Relaxed point defects in FeAs2 (Pnnm)

Each is one defect in a periodic cell, named by the atoms that it adds and removes. Nearby atoms may have rearranged, and its site needn't be the most stable one. Unless it was free, the lattice is the bulk crystal's, which may come from another functional.

One Fe vacancy (As32Fe15, charge +2), loosely relaxed in r2SCAN:
47
Lattice="-5.2495 -5.9666 5.7462 5.2495 -5.9666 5.7462 -5.2495 5.9666 5.7462" pbc="T T T"
As -0.915 -2.138 2.855
Fe -2.608 -2.991 4.288
As -3.532 -0.787 4.257
As -1.653 0.807 4.273
Fe -2.627 2.96 4.31
As 0.933 -3.804 5.739
As -4.262 -3.386 5.737
As -0.911 -2.168 5.738
Fe -5.242 -0.019 5.74
Fe 0.004 -0.004 5.737
As -4.175 2.056 5.74
As -3.615 -6.802 7.065
As 1.711 -6.759 7.15
As -1.706 -5.18 7.15
As 3.617 -5.145 7.062
Fe -2.609 -2.991 7.187
As -3.534 -0.787 7.225
As -1.653 0.806 7.201
Fe -2.627 2.959 7.17
As -0.93 -8.143 8.601
Fe -5.243 -5.97 8.612
Fe 0.001 -5.971 8.601
As -4.323 -3.836 8.603
As 0.937 -3.8 8.602
As -6.181 -2.175 8.624
As -0.914 -2.139 8.622
Fe -5.251 -0.003 8.625
As -4.314 2.168 8.622
As -3.585 -6.776 10.021
As -1.703 -5.181 10.008
Fe -2.632 -2.977 10.039
Fe -2.616 -8.935 10.053
As -3.54 -0.792 10.076
As -6.956 0.786 10.077
As -8.865 -0.834 10.157
As -1.634 0.821 10.158
As -1.086 -8.028 11.484
As -4.329 -3.804 11.484
As -0.971 -2.545 11.485
As -6.177 -2.168 11.486
Fe -5.249 -0.002 11.487
Fe -2.617 -8.935 12.917
As -3.585 -6.777 12.947
Fe -2.632 -2.978 12.929
As -1.704 -5.181 12.963
Fe -5.244 -5.969 14.355
As -4.323 -3.836 14.365

One Fe vacancy (As32Fe15, charge +4), loosely relaxed in r2SCAN:
47
Lattice="-5.2495 -5.9666 5.7462 5.2495 -5.9666 5.7462 -5.2495 5.9666 5.7462" pbc="T T T"
As -0.911 -2.144 2.839
As -3.528 -0.781 4.245
Fe -2.597 -2.982 4.286
Fe 2.614 -2.976 4.298
As -1.648 0.812 4.275
As 0.922 -3.806 5.737
As -4.239 -3.322 5.738
As -0.907 -2.16 5.74
As -4.141 2.063 5.74
As -3.554 -6.809 7.107
As 3.563 -5.132 7.103
As 1.699 -6.769 7.154
As -1.69 -5.169 7.151
Fe -2.597 -2.982 7.194
Fe 2.614 -2.978 7.175
As -3.529 -0.781 7.233
As -1.648 0.81 7.199
Fe -5.246 -5.968 8.548
As -0.923 -8.137 8.609
Fe 0.003 -5.971 8.609
As -4.331 -3.826 8.583
As 0.931 -3.804 8.609
As -6.174 -2.169 8.614
As -0.91 -2.144 8.642
Fe -5.247 -0.002 8.614
As -4.32 2.164 8.614
As -3.594 -6.782 10.023
As -1.714 -5.191 9.99
Fe -7.857 -2.995 10.047
Fe -2.645 -2.989 10.032
As -8.804 -0.84 10.119
As -3.553 -0.802 10.072
As -6.941 0.798 10.07
As -1.689 0.837 10.115
As -1.102 -8.036 11.483
Fe -5.245 -5.968 11.484
Fe 0.003 -5.969 11.485
As -4.335 -3.81 11.486
As -1.003 -2.651 11.487
As -6.165 -2.168 11.486
Fe -5.246 -0.003 11.485
As -3.594 -6.784 12.947
Fe -7.857 -2.995 12.926
Fe -2.645 -2.988 12.94
As -1.716 -5.19 12.979
Fe -5.244 -5.968 14.421
As -4.33 -3.826 14.386

One Fe vacancy (As32Fe15, charge +1, atomic moments summing to 0.8 μB), loosely relaxed in r2SCAN:
47
Lattice="-5.2495 -5.9666 5.7462 5.2495 -5.9666 5.7462 -5.2495 5.9666 5.7462" pbc="T T T"
As -0.918 -2.147 2.863
Fe 0.003 -0.003 2.881
Fe -2.617 -2.994 4.299
As -3.544 -0.804 4.285
As -1.671 0.805 4.285
Fe -2.633 2.97 4.312
As 0.94 -3.803 5.739
As -4.284 -3.591 5.737
As -0.921 -2.17 5.738
Fe 0.003 -0.003 5.738
As -4.231 2.096 5.739
As -3.613 -6.782 7.081
As 3.62 -5.157 7.08
As 1.707 -6.765 7.158
As -1.699 -5.174 7.157
Fe -2.618 -2.995 7.176
As -3.544 -0.804 7.195
As -1.67 0.805 7.19
Fe -2.634 2.971 7.165
As -0.932 -8.139 8.601
Fe 0.004 -5.969 8.609
As -4.324 -3.826 8.609
As 0.941 -3.799 8.601
As -6.182 -2.172 8.623
As -0.918 -2.147 8.614
Fe -5.245 -0.003 8.617
Fe 0.003 -0.003 8.594
As -4.31 2.167 8.623
As -3.573 -6.776 10.031
As -1.698 -5.168 10.031
Fe -2.625 -2.978 10.046
Fe -2.608 -8.942 10.058
As -8.863 -0.815 10.142
As -3.543 -0.798 10.068
As -6.949 0.792 10.068
As -1.63 0.81 10.141
As -1.014 -8.065 11.485
Fe 0.004 -5.969 11.486
As -4.321 -3.802 11.485
As -0.959 -2.376 11.486
As -6.182 -2.168 11.485
Fe -5.245 -0.003 11.486
Fe -2.609 -8.942 12.911
As -3.572 -6.777 12.937
As -1.698 -5.168 12.94
Fe -2.626 -2.979 12.924
As -4.324 -3.826 14.359

One Fe vacancy (As32Fe15, charge +3, atomic moments summing to 1.1 μB), loosely relaxed in r2SCAN:
47
Lattice="-5.2495 -5.9666 5.7462 5.2495 -5.9666 5.7462 -5.2495 5.9666 5.7462" pbc="T T T"
As -0.914 -2.146 2.837
As -3.529 -0.783 4.248
Fe -2.596 -2.982 4.29
As -1.643 0.811 4.27
Fe -2.61 2.959 4.303
As 0.924 -3.805 5.738
As -4.247 -3.345 5.739
As -0.904 -2.162 5.739
As -4.146 2.056 5.74
As -3.556 -6.809 7.078
As 1.7 -6.769 7.149
As -1.693 -5.168 7.149
As 3.564 -5.13 7.076
Fe -2.596 -2.982 7.189
As -3.529 -0.782 7.23
As -1.643 0.811 7.206
Fe -2.61 2.959 7.175
Fe -5.246 -5.968 8.526
As -0.927 -8.139 8.608
Fe 0.003 -5.97 8.606
As -4.327 -3.824 8.582
As 0.935 -3.802 8.607
As -6.178 -2.171 8.616
As -0.914 -2.146 8.643
Fe -5.247 -0.003 8.617
As -4.315 2.166 8.616
Fe -2.633 -8.931 10.049
As -3.599 -6.783 10.016
As -1.714 -5.189 9.993
Fe -2.645 -2.989 10.036
As -8.806 -0.841 10.146
As -3.55 -0.803 10.075
As -6.943 0.798 10.075
As -1.686 0.837 10.144
As -1.097 -8.029 11.484
Fe -5.245 -5.969 11.484
Fe 0.003 -5.969 11.485
As -4.337 -3.809 11.485
As -0.994 -2.627 11.486
As -6.167 -2.168 11.485
Fe -5.247 -0.003 11.485
Fe -2.634 -8.931 12.92
Fe -2.645 -2.989 12.935
As -3.599 -6.783 12.953
As -1.714 -5.189 12.976
Fe -5.244 -5.969 14.442
As -4.327 -3.825 14.389

One Fe vacancy (As32Fe15, charge -1, atomic moments summing to 1.1 μB), loosely relaxed in r2SCAN:
47
Lattice="-5.2495 -5.9666 5.7462 5.2495 -5.9666 5.7462 -5.2495 5.9666 5.7462" pbc="T T T"
As -0.913 -2.148 2.861
Fe -2.622 -2.982 4.236
As -3.549 -0.814 4.285
As -1.675 0.811 4.29
Fe -2.633 2.984 4.315
As 0.937 -3.807 5.738
As -4.276 -3.672 5.721
As -0.932 -2.174 5.725
Fe 0.003 -0.003 5.739
As -4.273 2.115 5.74
As -3.614 -6.764 7.061
As 3.623 -5.178 7.064
Fe -2.615 -2.989 7.118
As 1.704 -6.777 7.164
As -1.696 -5.162 7.154
As -3.547 -0.818 7.181
As -1.68 0.81 7.183
Fe -2.634 2.985 7.163
As -0.938 -8.137 8.604
Fe -5.24 -5.969 8.635
Fe -0.001 -5.966 8.608
As -4.295 -3.808 8.607
As 0.937 -3.797 8.603
As -6.18 -2.177 8.621
As -0.946 -2.162 8.62
Fe -5.243 -0.006 8.616
Fe 0 -0.002 8.586
As -4.306 2.164 8.619
As -3.564 -6.782 10.04
As -1.695 -5.153 10.046
Fe -2.61 -8.957 10.062
Fe -2.626 -2.983 10.131
As -3.545 -0.811 10.073
As -6.947 0.809 10.058
As -8.864 -0.794 10.158
As -1.626 0.792 10.16
As -0.969 -8.09 11.485
Fe 0.003 -5.971 11.485
As -4.318 -3.801 11.499
As -0.954 -2.292 11.506
As -6.183 -2.165 11.487
Fe -5.247 -0.003 11.485
Fe -2.61 -8.957 12.909
As -3.567 -6.785 12.931
As -1.693 -5.159 12.937
Fe -2.621 -2.988 12.96
As -4.329 -3.822 14.355

One As vacancy (As31Fe16, charge +1, atomic moments summing to 4.2 μB), loosely relaxed in r2SCAN:
47
Lattice="-5.2495 -5.9666 5.7462 5.2495 -5.9666 5.7462 -5.2495 5.9666 5.7462" pbc="T T T"
Fe 0.004 -0.011 2.839
As -0.902 -2.163 2.893
As -3.572 -0.791 4.31
As -1.664 0.814 4.303
Fe -2.617 2.964 4.3
Fe -2.616 -2.972 4.395
As 0.96 -3.827 5.742
As -0.851 -2.157 5.741
As -4.311 2.166 5.742
As -1.712 -5.175 7.127
Fe -2.614 -2.971 7.081
As -3.564 -6.817 7.166
As 1.69 -6.781 7.193
As 3.567 -5.166 7.18
As -3.571 -0.791 7.179
As -1.665 0.813 7.177
Fe -2.617 2.964 7.183
As -4.316 -3.806 8.508
As -0.923 -8.139 8.618
Fe -0.01 -5.971 8.622
As 0.943 -3.807 8.61
As -6.171 -2.173 8.613
As -0.904 -2.164 8.593
Fe -5.258 -0.005 8.613
Fe 0.003 -0.011 8.641
As -4.306 2.16 8.621
As -3.56 -6.759 10.028
As -1.702 -5.136 10.006
Fe -2.617 -2.984 9.98
As -3.559 -0.815 10.043
As -1.683 0.8 10.045
Fe -2.598 -8.951 10.063
As -8.815 -0.85 10.062
As -6.962 0.792 10.104
As -1.179 -7.934 11.487
Fe -5.221 -5.961 11.486
Fe -0.035 -5.987 11.491
As -4.281 -3.794 11.489
As -6.17 -2.184 11.489
As -0.964 -2.205 11.49
Fe -0.058 -0.108 11.486
Fe -5.237 -0.021 11.49
Fe -2.597 -8.951 12.913
As -3.561 -6.759 12.947
As -1.702 -5.137 12.974
Fe -2.617 -2.984 13
As -4.319 -3.805 14.466

One As vacancy (As31Fe16, charge +3), relaxed in r2SCAN:
47
Lattice="-5.2495 -5.9666 5.7462 5.2495 -5.9666 5.7462 -5.2495 5.9666 5.7462" pbc="T T T"
As -0.93 -2.163 2.835
Fe -2.533 -2.968 4.194
As -3.555 -0.852 4.27
As -1.681 0.799 4.299
Fe -2.623 2.96 4.295
Fe 0.004 -5.959 5.74
As 0.935 -3.807 5.742
As -0.957 -2.162 5.742
As -4.291 2.128 5.741
As -1.679 -5.129 7.149
As -3.531 -6.777 7.159
As 1.682 -6.784 7.171
As 3.557 -5.166 7.17
As -3.553 -0.851 7.211
As -1.683 0.8 7.188
Fe -2.62 2.962 7.185
Fe -2.536 -2.967 7.293
Fe -5.25 -5.937 8.545
As -0.928 -8.141 8.613
Fe -0.009 -5.963 8.62
As -4.298 -3.769 8.58
As 0.961 -3.81 8.628
As -6.179 -2.175 8.615
Fe -5.258 0.004 8.605
As -4.288 2.157 8.599
As -0.931 -2.165 8.65
As -3.592 -6.754 10.03
As -1.691 -5.154 10.026
Fe -2.62 -8.949 10.066
Fe -2.627 -2.999 10.075
As -8.783 -0.809 10.075
As -3.567 -0.818 10.056
As -6.926 0.836 10.077
As -1.694 0.8 10.062
As -1.185 -7.945 11.486
Fe -5.255 -5.957 11.489
Fe 0.004 -6.036 11.486
As -4.338 -3.804 11.49
As -0.935 -2.25 11.49
As -6.187 -2.159 11.488
Fe -0.028 -0.151 11.491
Fe -2.62 -8.948 12.907
As -1.691 -5.154 12.947
Fe -2.629 -2.999 12.904
As -3.594 -6.753 12.95
Fe -5.253 -5.939 14.432
As -4.299 -3.769 14.404

One As vacancy (As31Fe16, charge -1), relaxed in r2SCAN:
47
Lattice="-5.2495 -5.9666 5.7462 5.2495 -5.9666 5.7462 -5.2495 5.9666 5.7462" pbc="T T T"
Fe -0.001 -0.003 2.831
As -0.928 -2.17 2.852
Fe -2.533 -2.956 4.222
As -3.542 -0.861 4.293
As -1.684 0.809 4.295
Fe -2.619 2.975 4.304
As 0.919 -3.794 5.743
As -0.956 -2.178 5.742
As -4.304 2.158 5.743
As -3.553 -6.79 7.169
As 1.679 -6.8 7.177
As 3.56 -5.17 7.174
As -1.7 -5.123 7.152
As -3.543 -0.862 7.195
As -1.685 0.808 7.184
Fe -2.618 2.974 7.183
Fe -2.532 -2.957 7.262
As -4.299 -3.795 8.446
As -0.917 -8.15 8.613
Fe 0.005 -5.98 8.62
As 0.938 -3.805 8.626
As -6.167 -2.185 8.621
As -0.927 -2.171 8.632
Fe -5.246 -0.014 8.615
Fe -0.001 -0.004 8.648
As -4.312 2.162 8.606
As -3.579 -6.755 10.032
As -1.69 -5.139 10.021
As -1.69 0.798 10.05
Fe -2.611 -8.946 10.061
Fe -2.624 -2.989 10.071
As -8.803 -0.822 10.058
As -3.57 -0.833 10.057
As -6.949 0.845 10.082
As -1.162 -7.961 11.488
Fe -5.249 -5.963 11.486
Fe -0.006 -6.017 11.491
As -4.31 -3.8 11.487
As -6.178 -2.174 11.489
As -0.951 -2.196 11.488
Fe -0.043 -0.088 11.486
Fe -5.249 -0.002 11.49
Fe -2.609 -8.947 12.916
As -3.58 -6.755 12.941
Fe -2.624 -2.989 12.903
As -1.691 -5.138 12.958
As -4.3 -3.795 14.527

One As vacancy (As31Fe16, charge -3), loosely relaxed in r2SCAN:
47
Lattice="-5.2495 -5.9666 5.7462 5.2495 -5.9666 5.7462 -5.2495 5.9666 5.7462" pbc="T T T"
As -0.93 -2.163 2.839
Fe -2.53 -2.934 4.213
Fe 2.589 -2.987 4.297
As -3.553 -0.841 4.3
As -1.685 0.824 4.297
Fe -0.014 -5.961 5.741
As 0.911 -3.78 5.74
As -0.966 -2.165 5.743
Fe -5.207 -0.016 5.741
As -4.309 2.161 5.74
As -3.567 -6.762 7.167
As 1.665 -6.798 7.176
As 3.535 -5.154 7.18
As -1.706 -5.103 7.156
Fe 2.589 -2.986 7.182
As -3.552 -0.842 7.183
As -1.685 0.824 7.189
Fe -2.529 -2.933 7.275
As -4.309 -3.769 8.466
As -0.949 -8.134 8.649
Fe -5.25 -5.953 8.58
Fe -0.013 -5.966 8.615
As 0.933 -3.797 8.629
As -6.198 -2.168 8.578
As -0.928 -2.164 8.648
Fe -5.262 0.001 8.613
As -4.317 2.171 8.598
As -3.566 -6.78 10.059
As -1.689 -5.168 10.064
Fe -7.876 -2.974 10.061
Fe -2.631 -2.987 10.087
As -8.817 -0.797 10.067
As -3.585 -0.832 10.054
As -1.715 0.812 10.051
As -6.954 0.863 10.072
As -0.758 -8.456 11.486
Fe -5.257 -5.952 11.49
As -4.321 -3.791 11.488
As -6.192 -2.162 11.487
As -0.947 -2.188 11.49
Fe -0.074 -0.051 11.489
As -3.566 -6.779 12.921
As -1.689 -5.166 12.91
Fe -7.876 -2.973 12.912
Fe -2.631 -2.986 12.891
Fe -5.249 -5.953 14.4
As -4.308 -3.768 14.511

One As vacancy (As31Fe16, charge +2, atomic moments summing to 1 μB), relaxed in r2SCAN:
47
Lattice="-5.2495 -5.9666 5.7462 5.2495 -5.9666 5.7462 -5.2495 5.9666 5.7462" pbc="T T T"
As -0.89 -2.154 2.806
Fe -2.556 -2.96 4.245
As -3.563 -0.782 4.286
As -1.667 0.816 4.299
Fe -2.609 2.964 4.302
As 0.923 -3.806 5.743
As -0.91 -2.164 5.734
As -4.265 2.141 5.739
As -1.687 -5.192 7.138
As -3.532 -6.812 7.174
As 1.688 -6.801 7.176
As 3.526 -5.145 7.185
Fe -2.559 -2.956 7.225
As -3.567 -0.792 7.191
As -1.672 0.811 7.189
Fe -2.615 2.965 7.182
Fe -5.249 -5.965 8.548
As -4.321 -3.804 8.485
As -0.917 -8.139 8.622
Fe -0.008 -5.965 8.608
As 0.937 -3.802 8.62
As -6.164 -2.173 8.609
Fe -5.256 -0.001 8.622
As -4.315 2.163 8.611
As -0.888 -2.152 8.672
Fe -0.001 0.001 8.684
As -3.583 -6.758 10.03
As -1.709 -5.152 10.018
As -1.723 0.826 10.04
Fe -2.622 -8.935 10.061
Fe -2.629 -2.983 10.066
As -8.783 -0.85 10.053
As -3.563 -0.817 10.055
As -6.937 0.77 10.085
As -1.171 -7.943 11.486
Fe -5.246 -5.964 11.491
Fe -0.012 -5.989 11.488
As -4.316 -3.814 11.504
As -0.96 -2.301 11.484
As -6.163 -2.189 11.49
Fe -0.034 -0.066 11.491
Fe -5.232 -0.017 11.488
Fe -2.619 -8.936 12.92
As -3.578 -6.757 12.95
Fe -2.632 -2.994 12.927
As -1.712 -5.145 12.963
As -4.321 -3.798 14.491

One interstitial Fe atom (As32Fe17, charge +2, atomic moments summing to 2.1 μB), loosely relaxed in r2SCAN:
49
Lattice="-5.2495 -5.9666 5.7462 5.2495 -5.9666 5.7462 -5.2495 5.9666 5.7462" pbc="T T T"
As -0.956 -2.17 2.853
Fe -0.023 -0.013 2.876
Fe -2.618 -3.024 4.327
Fe 2.603 -2.99 4.295
As -3.54 -0.827 4.337
As -1.694 0.807 4.316
Fe -2.627 2.967 4.305
Fe -2.871 -5.322 5.745
As 0.935 -3.784 5.741
As -4.406 -3.646 5.745
As -0.925 -2.148 5.747
Fe -0.015 -0.009 5.745
As -4.323 2.136 5.741
As -3.673 -6.91 7.203
As 1.673 -6.788 7.188
As 3.532 -5.157 7.186
Fe -2.619 -3.025 7.165
Fe 2.603 -2.99 7.187
As -3.54 -0.828 7.152
As -1.695 0.807 7.172
Fe -2.627 2.968 7.176
As -1.4 -4.99 7.352
Fe -5.22 -0.018 8.51
As -0.94 -8.135 8.626
As -4.335 -3.813 8.638
As -6.19 -2.169 8.603
As -0.956 -2.171 8.64
Fe -0.025 -0.013 8.614
As -4.298 2.163 8.573
Fe 0.03 -5.984 8.727
As 0.952 -3.805 8.655
As -6.65 0.977 9.884
As -8.923 -0.944 10.033
As -3.576 -0.823 10.048
As -3.584 -6.79 10.055
As -1.717 -5.165 10.092
Fe -2.649 -2.995 10.055
As -1.718 0.809 10.05
As -1.055 -8.063 11.488
Fe -0.017 -5.978 11.491
As -4.339 -3.809 11.492
As -6.198 -2.181 11.488
As -0.965 -2.199 11.493
Fe -5.287 -0.008 11.491
Fe -0.04 -0.015 11.491
As -3.584 -6.79 12.928
As -1.717 -5.164 12.89
Fe -2.649 -2.995 12.93
As -4.335 -3.813 14.347

One interstitial Fe atom (As32Fe17, charge +4, atomic moments summing to 2 μB), loosely relaxed in r2SCAN:
49
Lattice="-5.2495 -5.9666 5.7462 5.2495 -5.9666 5.7462 -5.2495 5.9666 5.7462" pbc="T T T"
As -0.945 -2.17 2.848
Fe -0.03 -0.014 2.853
Fe -2.624 -3.013 4.317
Fe 2.599 -2.978 4.298
As -3.538 -0.817 4.324
As -1.695 0.806 4.314
Fe -2.624 2.956 4.306
As 0.928 -3.775 5.743
As -4.398 -3.576 5.74
As -0.92 -2.137 5.741
Fe -0.011 -0.004 5.743
As -4.301 2.111 5.743
Fe -2.936 -5.312 5.755
As -3.648 -6.937 7.232
As 1.701 -6.803 7.183
As 3.51 -5.13 7.191
Fe -2.62 -3.008 7.168
Fe 2.6 -2.977 7.193
As -3.539 -0.821 7.167
As -1.697 0.802 7.172
Fe -2.626 2.951 7.183
As -1.419 -4.958 7.337
As -0.938 -8.143 8.618
As -4.341 -3.813 8.636
As 0.947 -3.807 8.646
As -6.185 -2.174 8.617
As -0.943 -2.174 8.64
Fe -5.214 -0.023 8.583
Fe -0.034 -0.02 8.632
As -4.306 2.163 8.59
Fe 0.035 -5.994 8.656
As -6.674 1.005 9.903
As -3.583 -6.786 10.048
As -8.897 -0.964 10.004
As -1.741 0.832 10.043
As -1.72 -5.17 10.075
Fe -2.643 -2.998 10.05
As -3.55 -0.836 10.055
As -1.074 -8.041 11.49
Fe -0.018 -5.978 11.493
As -4.337 -3.812 11.489
As -0.944 -2.274 11.487
As -6.196 -2.206 11.491
Fe -5.29 -0.018 11.493
Fe -0.018 -0.017 11.491
As -3.582 -6.787 12.932
As -1.72 -5.17 12.909
Fe -2.641 -3 12.926
As -4.346 -3.815 14.339

One interstitial Fe atom (As32Fe17, charge +3, atomic moments summing to 1 μB), relaxed in r2SCAN:
49
Lattice="-5.2495 -5.9666 5.7462 5.2495 -5.9666 5.7462 -5.2495 5.9666 5.7462" pbc="T T T"
As -0.949 -2.167 2.852
Fe -0.023 -0.011 2.877
Fe -2.628 -3.016 4.323
Fe 2.61 -2.991 4.296
As -3.542 -0.817 4.327
As -1.697 0.807 4.315
Fe -2.629 2.961 4.306
As 0.937 -3.779 5.742
As -4.413 -3.631 5.746
As -0.922 -2.141 5.745
Fe -0.008 -0.009 5.742
As -4.326 2.135 5.742
Fe -2.899 -5.327 5.754
As -3.674 -6.927 7.214
As 1.7 -6.794 7.187
As 3.536 -5.153 7.185
Fe -2.625 -3.012 7.17
Fe 2.609 -2.988 7.189
As -3.542 -0.823 7.162
As -1.696 0.803 7.171
Fe -2.63 2.954 7.178
As -1.423 -4.964 7.346
As -0.941 -8.144 8.616
As -4.339 -3.813 8.638
As 0.95 -3.803 8.643
As -6.188 -2.176 8.615
As -0.948 -2.169 8.639
Fe -5.218 -0.023 8.577
Fe -0.023 -0.015 8.609
As -4.301 2.164 8.588
Fe 0.031 -5.992 8.661
As -6.676 1 9.894
As -8.92 -0.952 10.019
As -3.552 -0.83 10.05
As -1.717 0.809 10.047
As -3.578 -6.794 10.05
As -1.719 -5.165 10.082
Fe -2.644 -2.995 10.054
As -1.056 -8.057 11.489
Fe -0.018 -5.977 11.492
As -4.337 -3.812 11.491
As -6.198 -2.195 11.49
As -0.954 -2.201 11.49
Fe -5.285 -0.014 11.494
Fe -0.037 -0.016 11.487
As -3.575 -6.793 12.929
As -1.718 -5.162 12.901
Fe -2.646 -2.995 12.93
As -4.344 -3.814 14.342

One interstitial Fe atom (As32Fe17, charge +1, atomic moments summing to 3.2 μB), relaxed in r2SCAN:
49
Lattice="-5.2495 -5.9666 5.7462 5.2495 -5.9666 5.7462 -5.2495 5.9666 5.7462" pbc="T T T"
As -0.951 -2.173 2.843
Fe -0.02 -0.011 2.875
Fe -2.612 -3.027 4.25
Fe 2.6 -2.995 4.3
As -3.539 -0.835 4.328
As -1.696 0.806 4.316
Fe -2.631 2.966 4.305
Fe -2.867 -5.305 5.744
As 0.92 -3.779 5.743
As -4.36 -3.619 5.744
As -0.955 -2.156 5.745
Fe -0.018 -0.006 5.745
As -4.319 2.133 5.743
As -3.66 -6.9 7.201
As 1.666 -6.788 7.183
As 3.532 -5.16 7.185
Fe -2.611 -3.028 7.24
Fe 2.6 -2.995 7.186
As -3.54 -0.836 7.162
As -1.696 0.805 7.172
Fe -2.63 2.967 7.18
As -1.414 -4.991 7.362
Fe -5.224 -0.02 8.511
As -0.942 -8.14 8.626
As -6.191 -2.174 8.606
As -0.951 -2.174 8.648
Fe -0.021 -0.011 8.614
As -4.3 2.159 8.574
Fe 0.026 -5.987 8.726
As -4.329 -3.809 8.652
As 0.95 -3.809 8.658
As -6.663 0.976 9.872
As -8.91 -0.935 10.034
As -3.585 -6.794 10.058
As -1.716 -5.161 10.098
Fe -2.647 -2.99 10.089
As -3.583 -0.822 10.052
As -1.718 0.806 10.05
As -1.05 -8.074 11.489
Fe -0.014 -5.986 11.492
As -4.343 -3.808 11.492
As -6.204 -2.18 11.489
As -0.957 -2.196 11.492
Fe -5.299 -0.004 11.49
Fe -0.037 -0.013 11.49
As -3.584 -6.794 12.925
As -1.716 -5.16 12.883
Fe -2.647 -2.99 12.894
As -4.33 -3.809 14.331

One interstitial As atom (As33Fe16, charge +1), loosely relaxed in r2SCAN:
49
Lattice="-5.2495 -5.9666 5.7462 5.2495 -5.9666 5.7462 -5.2495 5.9666 5.7462" pbc="T T T"
As -0.949 -2.173 2.807
Fe -0.008 -0.003 2.883
Fe -2.595 -3.007 4.146
Fe 2.616 -2.989 4.28
As -3.567 -0.8 4.286
As -1.704 0.887 4.251
Fe -2.658 2.986 4.298
Fe 5.244 -5.966 5.744
As 1.277 -4.057 5.711
As -1.103 -3.856 5.75
As -4.291 -3.775 5.757
As -1.467 -1.604 5.761
Fe -5.236 -0.033 5.782
As -4.317 2.147 5.758
As -3.67 -6.852 7.183
As 1.575 -6.778 7.193
As 3.532 -5.204 7.197
Fe 2.6 -3.01 7.202
As -3.584 -0.799 7.242
As -1.702 0.889 7.238
As -1.729 -5.39 7.435
Fe -2.604 -2.971 7.375
As -4.321 -3.811 8.645
As -6.196 -2.194 8.594
Fe -5.273 -0.021 8.568
Fe -0.013 -0.005 8.604
As -4.337 2.162 8.594
As -0.926 -8.134 8.659
As 0.898 -3.833 8.661
As -0.936 -2.18 8.696
Fe -0.022 -5.984 8.824
As -7.079 0.615 9.747
As -8.935 -0.906 10.041
As -3.577 -0.847 10.028
As -1.682 0.791 10.032
As -3.607 -6.801 10.083
As -1.729 -5.153 10.147
Fe -2.643 -2.984 10.109
Fe -5.301 0.004 11.285
As -0.92 -8.153 11.5
Fe -5.297 -5.877 11.489
As -4.354 -3.743 11.491
As -0.958 -2.172 11.503
As -6.235 -2.146 11.466
As -1.731 -5.152 12.837
As -3.62 -6.809 12.899
Fe -7.888 -2.963 12.933
Fe -2.662 -2.979 12.891
As -4.333 -3.803 14.348

One interstitial As atom (As33Fe16, charge +3, atomic moments summing to 2.2 μB), loosely relaxed in r2SCAN:
49
Lattice="-5.2495 -5.9666 5.7462 5.2495 -5.9666 5.7462 -5.2495 5.9666 5.7462" pbc="T T T"
As -0.905 -2.181 2.895
Fe -2.595 -2.98 4.298
As -3.574 -0.825 4.339
Fe -2.626 2.98 4.344
As -1.699 0.819 4.379
As -3.881 -4.069 5.749
As 0.929 -3.812 5.75
As -4.318 2.208 5.75
As -0.902 -2.164 5.751
As -1.699 0.82 7.12
As 1.582 -6.88 7.194
As -3.563 -6.808 7.211
As -1.665 -5.184 7.208
Fe -2.595 -2.981 7.204
As -3.573 -0.825 7.162
Fe -2.626 2.98 7.157
As 3.488 -5.386 7.412
Fe 0.013 -0.015 8.549
As -0.933 -8.147 8.579
Fe 0.008 -5.976 8.638
As -4.318 -3.805 8.63
As 0.949 -3.815 8.643
As -0.905 -2.182 8.607
Fe -5.242 -0.011 8.609
As -4.302 2.152 8.603
Fe -5.235 -5.981 8.699
As -6.182 -2.181 8.668
As -1.764 0.58 9.83
Fe -2.601 -8.963 10.008
As -3.568 -6.748 10.04
As -1.68 -5.075 9.999
As -8.809 -0.843 10.033
As -6.914 0.783 10.038
Fe -2.629 -2.978 10.051
As -3.668 -0.915 10.054
As -0.981 -9.797 11.494
As -1.408 -7.535 11.498
Fe -5.23 -5.979 11.498
Fe -0.012 -5.873 11.497
As -4.308 -3.816 11.497
As -6.184 -2.184 11.497
As -0.962 -2.169 11.497
Fe -5.246 -0.018 11.497
Fe -0.007 -0.013 11.489
Fe -2.63 -2.978 12.943
Fe -2.6 -8.964 12.984
As -3.569 -6.749 12.954
As -1.681 -5.075 12.993
As -4.317 -3.805 14.363

One interstitial As atom (As33Fe16, charge +4, atomic moments summing to 1.1 μB), loosely relaxed in r2SCAN:
49
Lattice="-5.2495 -5.9666 5.7462 5.2495 -5.9666 5.7462 -5.2495 5.9666 5.7462" pbc="T T T"
As -0.908 -2.19 2.883
Fe 0.012 -0.021 2.884
Fe -2.593 -2.978 4.297
As -3.572 -0.826 4.337
As -1.697 0.816 4.374
As -3.878 -4.063 5.749
As 0.928 -3.811 5.75
As -0.9 -2.167 5.75
Fe 0.015 -0.016 5.75
As -4.311 2.213 5.75
Fe -5.251 5.951 5.75
As -1.696 0.817 7.127
As 1.574 -6.886 7.196
As -3.543 -6.821 7.21
As -1.66 -5.18 7.21
Fe -2.593 -2.978 7.203
As -3.571 -0.825 7.164
As 3.464 -5.374 7.41
As -0.93 -8.144 8.582
Fe 0.007 -5.975 8.639
As -4.319 -3.802 8.62
As 0.948 -3.815 8.648
As -0.907 -2.191 8.617
Fe -5.242 -0.009 8.606
Fe 0.012 -0.021 8.618
As -4.302 2.152 8.599
As -6.18 -2.178 8.666
As -1.787 0.59 9.835
Fe -2.601 -8.964 10.009
As -3.576 -6.744 10.031
As -1.683 -5.074 9.998
As -8.792 -0.855 10.038
As -6.909 0.786 10.035
Fe -7.864 -2.992 10.089
Fe -2.637 -2.979 10.051
As -3.677 -0.921 10.052
As -0.969 -9.784 11.493
As -1.419 -7.518 11.499
Fe -0.006 -5.867 11.496
As -4.312 -3.82 11.495
As -6.179 -2.184 11.497
As -0.962 -2.173 11.497
Fe -5.245 -0.016 11.496
Fe -7.864 -2.992 12.905
Fe -2.637 -2.978 12.94
Fe -2.6 -8.966 12.984
As -3.577 -6.745 12.964
As -1.683 -5.074 12.993
As -4.318 -3.803 14.371
